Relaxed structures: HfSi on Si(001), with segregated Al

The contact is strained to fit the semiconductor's face, in one or more orientations, and the learned potential PET-MAD chose the terminations. DFT then relaxed each cell, with the semiconductor's middle held.

A periodic cell with two interfaces (Al2Hf24Si85), relaxed in r2SCAN:
111
Lattice="3.8464 3.8464 0 -7.6929 7.6929 0 -0.1885 -0.2846 35.5734" pbc="T T T"
Si 0 1.923 0.68
Si -3.846 5.77 0.68
Si 0 5.77 0.68
Si -3.846 9.616 0.68
Si -1.923 1.923 2.04
Si 1.923 1.923 2.04
Si -5.77 5.77 2.04
Si -1.923 5.77 2.04
Si -1.923 3.846 3.4
Si 1.923 3.846 3.4
Si -5.77 7.693 3.4
Si -1.923 7.693 3.4
Si 0 0 4.76
Si -3.846 3.846 4.76
Si 0 3.846 4.76
Si -3.846 7.693 4.76
Si -0.005 1.928 6.084
Si 0.008 5.773 6.135
Si -3.84 9.594 6.116
Si -3.863 5.781 6.176
Si -5.793 9.487 7.409
Si -1.894 1.954 7.502
Si -1.891 5.698 7.548
Si -5.813 5.831 7.558
Si 1.916 3.752 8.605
Si -1.751 7.698 8.739
Si -1.722 3.801 8.962
Al -6.247 7.729 9.123
Si 0.341 3.428 10.229
Si -3.776 4.084 10.173
Si -4.554 8.732 10.496
Si 3.128 3.421 10.602
Si 0.155 5.697 11.019
Si -2.387 8.064 10.951
Hf 0.858 1.238 11.912
Hf -1.733 3.756 11.884
Hf -4.344 6.285 11.867
Hf 1.538 4.435 12.89
Hf -3.609 9.587 12.895
Hf -1.066 6.941 12.983
Si -0.512 2.42 13.829
Si -3.053 4.991 13.826
Si -5.642 7.536 13.823
Si 1.845 2.197 14.389
Si -0.703 4.742 14.442
Si -3.317 7.335 14.404
Hf -0.15 0.207 15.318
Hf -2.704 2.763 15.336
Hf -5.283 5.329 15.321
Hf 0.499 3.397 16.414
Hf -2.084 5.978 16.399
Hf -4.642 8.537 16.405
Si -1.363 1.551 17.298
Si -3.929 4.113 17.294
Si -6.494 6.682 17.291
Si 2.705 3.056 17.911
Si 0.139 5.614 17.894
Si -2.422 8.187 17.895
Hf 0.849 1.196 18.797
Hf -1.714 3.763 18.79
Hf -4.276 6.332 18.783
Hf -1.091 6.949 19.846
Hf 1.485 4.417 19.875
Hf -3.638 9.521 19.871
Si -0.481 2.436 20.777
Si -3.089 4.965 20.763
Si -5.628 7.527 20.782
Si 1.844 2.201 21.356
Si -0.752 4.76 21.39
Si -3.255 7.293 21.396
Hf -0.203 0.204 22.226
Hf -2.714 2.768 22.243
Hf -5.27 5.303 22.313
Hf 0.524 3.469 23.304
Hf -4.619 8.509 23.256
Hf -2.109 5.867 23.407
Si -4.032 3.891 24.235
Si -6.753 6.573 24.22
Si -1.408 1.624 24.333
Si 0.882 1.224 24.765
Si -0.193 5.533 25.222
Al -4.323 6.241 25.185
Si -3.96 8.944 25.779
Si -2.223 5.581 26.528
Si 1.678 5.509 26.597
Si -5.957 9.283 26.906
Si -2.001 9.306 26.942
Si -2.127 3.629 27.928
Si 1.69 3.624 28.046
Si -2.028 7.328 28.13
Si -5.989 7.38 28.245
Si -0.237 3.59 29.401
Si -0.118 7.386 29.449
Si 3.584 3.563 29.482
Si -3.993 7.405 29.473
Si -0.188 1.639 30.814
Si -4.035 5.485 30.814
Si -0.188 5.485 30.814
Si -4.035 9.332 30.814
Si -2.112 5.485 32.174
Si 1.735 5.485 32.174
Si -5.958 9.332 32.174
Si -2.112 9.332 32.174
Si -2.112 3.562 33.534
Si 1.735 3.562 33.534
Si -5.958 7.408 33.534
Si -2.112 7.408 33.534
Si -0.188 3.562 34.893
Si -4.035 7.408 34.893
Si -0.188 7.408 34.893
Si -4.035 11.255 34.893
